Relaxed point defects in Ag2Ba2ZnO2Se2 (Cmce)

Each is one defect in a periodic cell, named by the atoms that it adds and removes. Nearby atoms may have rearranged, and its site needn't be the most stable one. Unless it was free, the lattice is the bulk crystal's, which may come from another functional.

Zn in place of one Se atom (Ag16Ba16O16Se15Zn9, charge -2, atomic moments summing to 1.1 μB), relaxed in r2SCAN:
72
Lattice="0 -12.1255 0 10.0795 -3.0314 -6.0628 10.0795 3.0314 6.0628" pbc="T T T"
O 10.02 -13.803 -4.711
O 10.073 -7.801 -4.731
O 10.093 -10.807 -4.357
O 10.107 -4.781 -4.338
Zn 10.023 -12.316 -3.216
Se 6.872 -12.147 -3.07
Ba 8.321 -3.075 -3.123
Se 13.351 -12.112 -3.019
Ba 8.333 -9.132 -3.009
Ba 11.817 -9.137 -2.994
Se 6.775 -6.087 -3.025
Zn 10.096 -6.067 -3.001
Se 13.388 -6.117 -3.006
Ba 11.868 -3.062 -3.007
O 10.086 -7.389 -1.703
O 10.06 -1.358 -1.723
Ag 15.158 -4.531 -1.599
Ag 15.127 -1.522 -1.603
Ag 15.091 -10.586 -1.524
Ag 5.062 -7.637 -1.49
Ag 15.152 -7.561 -1.486
Ag 5.062 -4.474 -1.526
Ag 4.899 -10.707 -1.399
O 10.096 -4.394 -1.355
Ag 4.905 -1.392 -1.425
O 10.066 -10.39 -1.264
Zn 10.015 -2.996 -0.119
Zn 0.6 -12.123 -0.008
Se 6.864 -9.07 0.024
Se 13.399 -9.083 0.025
Ba 18.416 -9.146 -0.046
Ba 1.784 -9.033 -0.023
Se 3.342 -6.065 -0.004
Ba 8.323 -6.066 -0.001
Ba 11.849 -6.066 -0.001
Se 16.906 -6.068 -0.004
Zn 20.118 -6.068 -0.003
Ba 1.78 -3.097 0.018
Se 6.864 -3.062 -0.034
Se 13.396 -3.05 -0.038
Ba 18.417 -2.989 0.037
Zn 3.159 -0.003 -0.007
Ba 8.265 -0.003 -0.004
Ba 11.78 -0.003 -0.005
Se 16.784 -0.004 -0.006
Zn 10.017 -9.127 0.094
O 10.096 -7.743 1.346
O 10.064 -1.745 1.25
Ag 4.905 -10.741 1.414
Ag 4.896 -1.427 1.388
Ag 5.062 -7.658 1.516
Ag 15.15 -4.572 1.474
Ag 5.062 -4.493 1.482
Ag 15.091 -1.548 1.515
Ag 15.129 -10.612 1.592
Ag 15.159 -7.603 1.592
O 10.06 -10.776 1.713
O 10.088 -4.75 1.701
Ba 11.87 -9.072 2.993
Se 6.775 -6.05 3.017
Zn 10.102 -6.064 3.007
Se 13.388 -6.014 2.998
Ba 8.336 -3.002 2.997
Ba 11.816 -2.994 2.984
Se 13.351 -0.017 3.009
Ba 8.323 -9.06 3.11
Se 6.868 0.011 3.063
Zn 10.027 0.184 3.206
O 10.111 -7.359 4.338
O 10.092 -1.325 4.346
O 10.075 -4.334 4.723
O 10.022 1.67 4.705

Zn in place of one Se atom (Ag16Ba16O16Se15Zn9, charge -4), loosely relaxed in r2SCAN:
72
Lattice="0 -12.1255 0 10.0795 -3.0314 -6.0628 10.0795 3.0314 6.0628" pbc="T T T"
O 10.023 -13.8 -4.726
O 10.073 -7.807 -4.728
O 10.112 -10.795 -4.373
O 10.122 -4.781 -4.34
Zn 9.943 -12.311 -3.22
Ba 8.334 -3.086 -3.153
Se 7.029 -12.16 -3.123
Ba 8.344 -9.112 -3.018
Ba 11.795 -9.133 -2.964
Se 6.748 -6.084 -2.999
Zn 10.138 -6.02 -2.952
Ba 11.886 -3.038 -3.014
Se 13.298 -12.048 -2.936
Se 13.325 -6.205 -2.932
O 10.064 -7.385 -1.688
Ag 15.166 -4.511 -1.715
Ag 15.148 -1.529 -1.691
O 10.042 -1.38 -1.728
Ag 15.1 -10.577 -1.517
Ag 5.076 -7.738 -1.466
Ag 15.165 -7.562 -1.458
Ag 5.065 -4.357 -1.508
Ag 4.775 -10.687 -1.392
O 10.13 -4.42 -1.382
Ag 4.81 -1.381 -1.434
O 10.058 -10.379 -1.253
Ba 18.441 -9.137 -0.082
Zn 9.915 -3.008 -0.138
Se 13.429 -3.046 -0.082
Zn 0.63 -12.125 -0.014
Zn 3.168 -12.128 -0.009
Ba 1.798 -9.033 -0.02
Se 7.022 -9.035 0.042
Se 3.398 -6.065 -0.005
Ba 8.326 -6.059 -0.002
Ba 11.869 -6.063 -0.003
Se 16.9 -6.067 -0.001
Zn 20.14 -6.07 -0.001
Ba 1.798 -3.099 0.013
Se 7.019 -3.096 -0.049
Ba 8.209 -0.003 -0.002
Ba 11.73 -0.004 -0.005
Se 16.778 -0.005 -0.006
Zn 9.911 -9.115 0.124
Se 13.433 -9.084 0.071
Ba 18.441 -2.998 0.069
O 10.058 -1.753 1.247
Ag 4.806 -10.749 1.419
O 10.129 -7.711 1.376
Ag 15.163 -4.569 1.448
Ag 4.772 -1.443 1.378
Ag 5.066 -7.773 1.499
Ag 5.077 -4.393 1.458
Ag 15.1 -1.557 1.509
O 10.042 -10.758 1.718
Ag 15.149 -10.605 1.681
Ag 15.169 -7.622 1.712
O 10.064 -4.75 1.689
Zn 10.139 -6.117 2.949
Se 13.322 -5.924 2.922
Se 13.295 -0.085 2.927
Ba 11.886 -9.095 2.997
Se 6.747 -6.049 2.994
Ba 8.34 -3.021 3.008
Ba 11.798 -2.996 2.956
Ba 8.337 -9.057 3.145
Se 7.02 0.021 3.116
Zn 9.957 0.17 3.203
O 10.122 -7.36 4.336
O 10.111 -1.339 4.361
O 10.074 -4.327 4.72
O 10.026 1.66 4.714

Zn in place of one Se atom (Ag16Ba16O16Se15Zn9, charge +1, atomic moments summing to 0.5 μB), loosely relaxed in r2SCAN:
72
Lattice="0 -12.1255 0 10.0795 -3.0314 -6.0628 10.0795 3.0314 6.0628" pbc="T T T"
O 10.155 -13.858 -4.767
O 10.075 -7.765 -4.747
O 10.077 -10.795 -4.367
O 10.088 -4.743 -4.327
Se 6.834 -12.123 -3.09
Zn 10.077 -6.104 -3.061
Se 13.356 -12.126 -3.013
Zn 10.037 -12.043 -2.974
Ba 8.282 -9.084 -3.048
Ba 11.858 -9.093 -3.046
Se 6.783 -6.06 -3.019
Se 13.341 -6.04 -3.044
Ba 8.315 -3.029 -3.009
Ba 11.8 -3.012 -2.962
Ag 5.018 -10.644 -1.695
O 10.058 -7.394 -1.715
Ag 5.003 -1.459 -1.69
O 10.046 -1.29 -1.714
Ag 15.108 -7.548 -1.553
Ag 15.117 -10.603 -1.533
Ag 5.018 -7.54 -1.522
Ag 5.028 -4.54 -1.525
O 10.047 -10.421 -1.36
Ag 15.097 -4.529 -1.429
Ag 15.115 -1.496 -1.425
O 10.031 -4.331 -1.263
Zn 10.064 -9.059 -0.096
Se 6.631 -9.192 -0.011
Ba 1.753 -9.088 0.022
Se 13.36 -9.09 -0.032
Ba 18.391 -9.112 -0.02
Se 3.275 -6.063 -0.001
Ba 8.27 -6.064 -0.001
Ba 11.828 -6.062 0.001
Se 16.865 -6.064 -0.001
Zn 20.14 -6.064 0.001
Ba 1.754 -3.037 -0.021
Se 13.358 -3.034 0.03
Ba 18.389 -3.016 0.016
Se 6.633 -2.938 0.013
Zn 3.808 0.002 0.007
Ba 8.275 -0.001 -0.002
Ba 11.814 0.001 0.001
Se 16.897 -0.002 -0.002
Zn 20.137 0 0.002
Zn 10.061 -3.067 0.093
O 10.032 -7.797 1.261
Ag 15.118 -10.63 1.43
Ag 15.099 -7.598 1.433
O 10.047 -1.706 1.358
Ag 5.029 -7.584 1.525
Ag 5.017 -4.587 1.523
Ag 15.117 -1.523 1.536
Ag 15.108 -4.578 1.553
O 10.047 -10.836 1.714
Ag 5.007 -10.657 1.698
O 10.059 -4.731 1.714
Ag 5.022 -1.492 1.697
Ba 8.318 -9.097 3.007
Ba 11.802 -9.112 2.963
Se 6.782 -6.065 3.02
Se 13.342 -6.084 3.042
Ba 8.284 -3.042 3.045
Ba 11.86 -3.031 3.046
Zn 10.041 -0.083 2.972
Se 13.359 0.002 3.011
Zn 10.078 -6.019 3.062
Se 6.827 -0.003 3.084
O 10.09 -7.382 4.325
O 10.075 -1.329 4.365
O 10.077 -4.359 4.744
O 10.159 1.734 4.767

Zn in place of one Se atom (Ag16Ba16O16Se15Zn9, charge -1, atomic moments summing to 0.5 μB), relaxed in r2SCAN:
72
Lattice="0 -12.1255 0 10.0795 -3.0314 -6.0628 10.0795 3.0314 6.0628" pbc="T T T"
O 10.019 -13.802 -4.71
O 10.078 -7.787 -4.743
O 10.093 -10.806 -4.355
O 10.107 -4.764 -4.347
Zn 10.02 -12.31 -3.207
Se 6.87 -12.155 -3.081
Se 13.417 -6.023 -3.092
Ba 8.299 -3.073 -3.118
Se 13.375 -12.122 -3.02
Ba 8.33 -9.126 -3.011
Ba 11.829 -9.127 -3.003
Se 6.775 -6.09 -3.022
Zn 10.096 -6.058 -3.017
Ba 11.858 -3.032 -2.993
O 10.104 -7.375 -1.713
O 10.071 -1.355 -1.716
Ag 15.118 -1.527 -1.567
Ag 15.092 -10.589 -1.527
Ag 5.046 -7.57 -1.497
Ag 15.132 -7.535 -1.53
Ag 5.044 -4.505 -1.532
Ag 15.163 -4.526 -1.543
Ag 5.008 -10.728 -1.429
Ag 4.937 -1.363 -1.433
O 10.066 -10.388 -1.275
O 10.075 -4.383 -1.342
Zn 10.034 -2.996 -0.099
Zn 0.566 -12.121 -0.017
Zn 3.167 -12.127 -0.01
Ba 18.389 -9.154 -0.045
Se 6.796 -9.089 0.027
Se 13.402 -9.063 -0.012
Ba 1.768 -9.046 0.009
Se 3.302 -6.065 -0.007
Ba 8.309 -6.065 -0.001
Ba 11.847 -6.065 -0.001
Se 16.892 -6.069 -0.003
Zn 20.117 -6.068 -0.003
Ba 1.764 -3.082 -0.011
Se 13.399 -3.068 -0.003
Se 6.795 -3.043 -0.038
Ba 18.391 -2.982 0.035
Ba 8.29 -0.003 -0.004
Ba 11.801 -0.002 -0.004
Se 16.77 -0.006 -0.005
Zn 10.03 -9.128 0.077
O 10.074 -7.753 1.334
O 10.067 -1.747 1.264
Ag 4.936 -10.767 1.423
Ag 5.004 -1.404 1.418
Ag 5.044 -7.627 1.522
Ag 15.164 -7.609 1.537
Ag 5.046 -4.561 1.489
Ag 15.13 -4.597 1.518
Ag 15.09 -1.544 1.52
Ag 15.119 -10.608 1.556
O 10.071 -10.781 1.706
O 10.107 -4.764 1.713
Ba 11.862 -9.103 2.975
Zn 10.103 -6.074 3.024
Se 6.777 -6.045 3.016
Ba 8.331 -3.007 2.999
Ba 11.829 -3.005 2.995
Se 13.376 -0.008 3.015
Ba 8.3 -9.065 3.103
Se 13.418 -6.111 3.083
Se 6.866 0.02 3.072
Zn 10.025 0.175 3.194
O 10.11 -7.379 4.347
O 10.092 -1.327 4.344
O 10.078 -4.349 4.735
O 10.02 1.666 4.699

Zn in place of one Se atom (Ag16Ba16O16Se15Zn9, charge -3, atomic moments summing to 0.5 μB), loosely relaxed in r2SCAN:
72
Lattice="0 -12.1255 0 10.0795 -3.0314 -6.0628 10.0795 3.0314 6.0628" pbc="T T T"
O 10.03 -13.792 -4.714
O 10.082 -7.802 -4.738
O 10.117 -10.792 -4.363
O 10.123 -4.766 -4.342
Zn 9.959 -12.299 -3.208
Se 7.01 -12.151 -3.121
Ba 8.322 -3.074 -3.148
Se 13.327 -12.055 -2.956
Ba 8.347 -9.11 -3.013
Ba 11.805 -9.123 -2.979
Se 6.76 -6.086 -3.014
Se 13.362 -6.134 -2.995
Zn 10.125 -6.004 -2.955
Ba 11.884 -3.027 -3.015
O 10.081 -7.369 -1.694
O 10.048 -1.369 -1.719
Ag 15.18 -4.509 -1.65
Ag 15.149 -1.529 -1.646
Ag 15.101 -10.57 -1.502
Ag 5.057 -7.671 -1.482
Ag 15.146 -7.552 -1.483
Ag 5.05 -4.42 -1.532
Ag 4.837 -1.356 -1.474
Ag 4.86 -10.73 -1.431
O 10.088 -4.409 -1.375
O 10.048 -10.375 -1.253
Zn 9.977 -2.98 -0.16
Ba 18.439 -9.135 -0.076
Se 13.407 -3.057 -0.064
Zn 0.617 -12.123 -0.009
Ba 11.753 -12.127 -0.005
Se 6.875 -9.071 0.031
Ba 1.795 -9.042 -0.003
Se 3.359 -6.065 -0.003
Ba 8.307 -6.064 -0.001
Ba 11.858 -6.064 -0.002
Se 16.89 -6.066 -0.002
Zn 20.153 -6.072 -0.002
Ba 1.789 -3.089 -0.004
Se 6.872 -3.059 -0.04
Zn 3.175 -0.003 -0.007
Ba 8.226 -0.001 -0.004
Se 16.784 -0.005 -0.004
Zn 9.976 -9.136 0.132
Se 13.412 -9.072 0.054
Ba 18.442 -3.001 0.065
O 10.046 -1.757 1.241
O 10.088 -7.725 1.366
Ag 4.859 -1.401 1.418
Ag 4.836 -10.774 1.46
Ag 5.051 -7.713 1.525
Ag 15.141 -4.582 1.473
Ag 5.058 -4.46 1.476
Ag 15.1 -1.566 1.493
Ag 15.153 -10.605 1.636
Ag 15.183 -7.626 1.646
O 10.045 -10.766 1.71
O 10.081 -4.769 1.692
Se 13.328 -0.079 2.945
Ba 11.884 -9.108 3
Zn 10.127 -6.135 2.952
Se 6.761 -6.049 3.007
Se 13.36 -5.995 2.986
Ba 8.349 -3.026 3.002
Ba 11.802 -3.012 2.969
Ba 8.322 -9.063 3.135
Se 7.001 0.014 3.115
Zn 9.964 0.166 3.2
O 10.124 -7.376 4.34
O 10.115 -1.341 4.351
O 10.082 -4.336 4.729
O 10.03 1.659 4.709

Zn in place of one Ag atom (Ag15Ba16O16Se16Zn9, charge +1), relaxed in r2SCAN:
72
Lattice="0 -12.1255 0 10.0795 -3.0314 -6.0628 10.0795 3.0314 6.0628" pbc="T T T"
O 10.055 -13.829 -4.74
O 10.042 -7.77 -4.745
O 10.066 -10.809 -4.344
O 10.039 -4.748 -4.337
Zn 10.022 -12.16 -3.071
Se 13.537 -12.238 -3.135
Se 6.786 -12.132 -3.049
Ba 8.289 -9.101 -3.018
Ba 11.817 -9.113 -3.043
Se 6.753 -6.087 -3.004
Zn 10.033 -6.08 -3.032
Se 13.325 -6.077 -3.017
Ba 8.279 -3.05 -3.008
Ba 11.801 -3.048 -3.004
Ag 5.025 -10.589 -1.696
O 10.044 -7.397 -1.716
O 10.08 -1.313 -1.729
Ag 15.109 -10.601 -1.516
Ag 4.994 -7.559 -1.511
Ag 15.1 -7.563 -1.532
Ag 5.02 -4.525 -1.493
Ag 15.07 -4.527 -1.51
Ag 5.03 -1.493 -1.51
O 10.058 -10.411 -1.309
O 10.051 -4.363 -1.3
Ag 15.111 -1.498 -1.33
Zn 20.1 -12.111 0.016
Ba 1.725 -9.073 -0.015
Zn 10.114 -9.102 0.006
Se 13.351 -9.125 -0.023
Ba 18.356 -9.071 -0.011
Ba 8.287 -6.088 0.01
Ba 11.824 -6.071 -0.004
Se 3.245 -6.043 -0.004
Se 16.832 -6.032 -0.022
Zn 20.117 -6.043 -0.005
Zn 10.066 -3.076 0.044
Ba 1.742 -3.006 0.027
Se 6.788 -3.043 -0.003
Se 13.335 -3.032 0.024
Ba 18.364 -3.021 -0.003
Ba 8.326 -0.015 -0.015
Ba 11.835 -0.017 -0.018
Se 16.876 0.011 0.028
Se 3.452 -12.016 0.105
Se 6.586 -9.206 0.107
O 10.057 -7.786 1.313
O 10.066 -1.711 1.314
Ag 15.09 -7.593 1.446
Zn 5.027 -10.619 1.52
Ag 15.104 -10.627 1.518
Ag 5.023 -7.439 1.513
Ag 5.012 -4.558 1.52
Ag 15.101 -4.562 1.519
Ag 5.02 -1.673 1.521
Ag 15.085 -1.53 1.591
O 10.083 -10.799 1.717
O 10.046 -4.728 1.711
Se 6.589 0.109 2.933
Ba 8.321 -9.074 3.04
Ba 11.843 -9.067 3.047
Se 6.786 -6.047 3.044
Zn 10.05 -6.03 3.039
Se 13.331 -6.049 3.012
Ba 8.279 -2.999 3.024
Ba 11.828 -3.017 3.041
Zn 10.118 0.016 3.025
Se 13.348 0.034 3.061
O 10.061 -7.357 4.345
O 10.028 -1.284 4.345
O 10.043 -4.323 4.74
O 10.096 1.743 4.762

One Ag vacancy (Ag39Ba40O40Se40Zn20, charge -1), relaxed in r2SCAN:
179
Lattice="10.0795 3.0314 12.1256 -10.0795 3.0314 12.1256 0 -12.1255 12.1256" pbc="T T T"
Ba -1.736 0.002 3.026
Ba 1.817 0.016 3.011
O 0.002 -4.344 4.346
O 0.015 -1.317 4.741
Ba -1.759 -3.028 6.058
Ba 1.779 -3.026 6.058
Se -3.291 -0.002 6.056
Zn 0.025 0.005 6.052
Se 3.293 0.002 6.062
O 0.005 -4.746 7.379
O 0.005 1.315 7.376
Ag 5.038 1.505 7.533
Ag -5.036 1.503 7.585
O 0.002 -1.716 7.775
Ba -1.759 -6.065 9.099
Ba 1.778 -6.067 9.098
Se -3.294 -3.033 9.092
Zn 0.004 -3.03 9.093
Se 3.296 -3.03 9.095
Ba -1.77 0.004 9.092
Ba 1.767 0.006 9.091
O 0.002 -4.345 10.411
O -0.009 1.717 10.41
Ag -5.036 -1.489 10.611
Ag 5.04 -1.503 10.606
Ag 5.04 1.533 10.598
Ag -5.052 1.555 10.628
O 0.014 -7.381 10.808
O 0 -1.314 10.808
Ba -1.737 -9.097 12.129
Ba 1.814 -9.112 12.139
Se -3.291 -6.065 12.126
Zn 0.024 -6.071 12.131
Se 3.293 -6.062 12.128
Ba -1.767 -3.03 12.126
Ba 1.771 -3.032 12.128
Se -3.294 0 12.124
Zn -0.021 0.005 12.122
Se 3.293 0.003 12.124
Zn -10.04 3.028 12.117
Se -6.801 3.023 12.115
O 0.021 -10.812 13.438
O 0.004 -4.748 13.441
O -0.015 1.316 13.444
Ag -5.041 -4.55 13.64
Ag 5.04 -4.609 13.643
Ag -5.038 -1.484 13.637
Ag 5.039 -1.538 13.637
Ag 5.041 1.501 13.631
Ag -5.038 1.645 13.635
O 0.01 -7.777 13.839
O 0.001 -1.719 13.837
O -10.066 1.315 13.833
Se -3.294 -9.095 15.156
Zn 0.044 -9.091 15.159
Se 3.273 -9.083 15.169
Ba -1.757 -6.064 15.158
Ba 1.784 -6.07 15.164
Se -3.299 -3.033 15.154
Zn -0.001 -3.031 15.157
Se 3.301 -3.03 15.157
Zn -10.06 0.005 15.155
Se -6.782 -0.001 15.151
Ba -1.786 0.009 15.16
Ba 1.757 0.001 15.152
Se 6.785 0.003 15.154
Se -3.281 3.027 15.16
Zn -0.04 3.026 15.16
Se 3.296 3.032 15.152
O 0.011 -10.41 16.474
O -0.001 -4.343 16.477
O 0.013 1.709 16.479
Ag -5.033 1.557 16.643
Ag -5.041 -7.567 16.686
Ag 5.029 -7.588 16.65
Ag -5.04 -4.53 16.677
Ag 5.043 -4.546 16.675
Ag -5.043 -1.49 16.666
Ag 5.042 -1.503 16.67
Ag 5.039 1.532 16.667
O -0.004 -7.373 16.878
O -0.004 -1.318 16.872
Ba -1.758 -9.095 18.189
Ba 1.783 -9.087 18.181
Se -3.298 -6.063 18.188
Zn -0.005 -6.06 18.197
Se 3.297 -6.05 18.202
Zn -10.073 -3.032 18.19
Se -6.787 -3.033 18.187
Ba -1.773 -3.031 18.186
Ba 1.767 -3.031 18.187
Se 6.789 -3.028 18.191
Se -3.301 -0.009 18.195
Zn -0.004 0.002 18.185
Se 3.293 -0.002 18.185
Ba -1.785 3.026 18.177
Ba 1.757 3.034 18.185
O -0.004 -4.739 19.508
O -0.005 1.314 19.505
Ag -5.04 -7.597 19.749
Ag 5.042 -7.593 19.695
Ag -5.042 -4.567 19.719
Ag 5.043 -4.559 19.709
Ag -5.045 -1.53 19.701
Ag 5.04 -1.53 19.703
Ag -5.043 1.508 19.689
Ag 5.045 1.5 19.695
O -0.001 -7.775 19.904
O -10.078 -4.749 19.904
O 0.002 -1.714 19.901
O 0.001 4.347 19.899
Se -3.297 -9.096 21.216
Zn -0.013 -9.089 21.222
Se 3.298 -9.092 21.223
Zn -10.063 -6.064 21.223
Se -6.78 -6.067 21.22
Ba -1.787 -6.06 21.23
Ba 1.756 -6.063 21.224
Se 6.785 -6.061 21.226
Se -3.3 -3.023 21.212
Zn -0.003 -3.03 21.218
Se 3.297 -3.029 21.224
Ba -1.772 0.001 21.219
Ba 1.766 0.003 21.22
Se -3.3 3.034 21.218
Zn -0.003 3.034 21.218
Se 3.301 3.018 21.205
O -10.067 -7.382 22.536
O 0.002 -4.343 22.536
O 0.001 1.716 22.533
Ag 5.039 -7.564 22.736
Ag 5.04 -4.534 22.743
Ag -5.043 -1.515 22.742
Ag 5.042 -1.497 22.739
Ag -5.03 -4.558 22.763
Ag -5.041 -7.565 22.884
O -0.011 -7.379 22.935
O -0.002 -1.315 22.931
O -0.014 4.74 22.926
Se -3.273 -6.052 24.243
Ba -1.786 -3.04 24.248
Zn -0.002 -0.001 24.249
Ba -1.758 3.031 24.249
Ba 1.784 3.041 24.243
Ba -1.814 -9.08 24.266
Ba 1.738 -9.092 24.252
Se 6.788 -9.091 24.251
Zn -0.044 -6.06 24.25
Se 3.291 -6.063 24.253
Ba 1.757 -3.032 24.254
Se -3.299 0.001 24.252
Se 3.296 0 24.251
O -0.01 -4.745 25.57
O 0 1.313 25.567
Ag 5.041 -7.592 25.765
Ag -5.039 -4.707 25.768
Ag 5.041 -4.561 25.771
O -0.018 -7.781 25.967
O -0.001 -1.718 25.967
Ba -1.812 -6.08 27.27
Ba 1.739 -6.065 27.282
Se -3.298 -3.03 27.286
Zn -0.016 -3.039 27.28
Se 3.297 -3.034 27.283
Ba -1.768 -0.004 27.281
Ba 1.77 0.002 27.279
O -0.01 -4.349 28.602
Ag -5.036 -7.563 28.654
Ag 5.04 -7.564 28.798
O -0.015 -7.383 28.996
O 0.003 -1.315 28.998
Se -3.3 -6.065 30.315
Zn -0.018 -6.065 30.312
Se 3.296 -6.064 30.311
Ba -1.772 -3.036 30.312
Ba 1.767 -3.037 30.315
O -0.001 -4.746 31.627
Ba -1.761 -6.062 33.342
Ba 1.781 -6.07 33.35
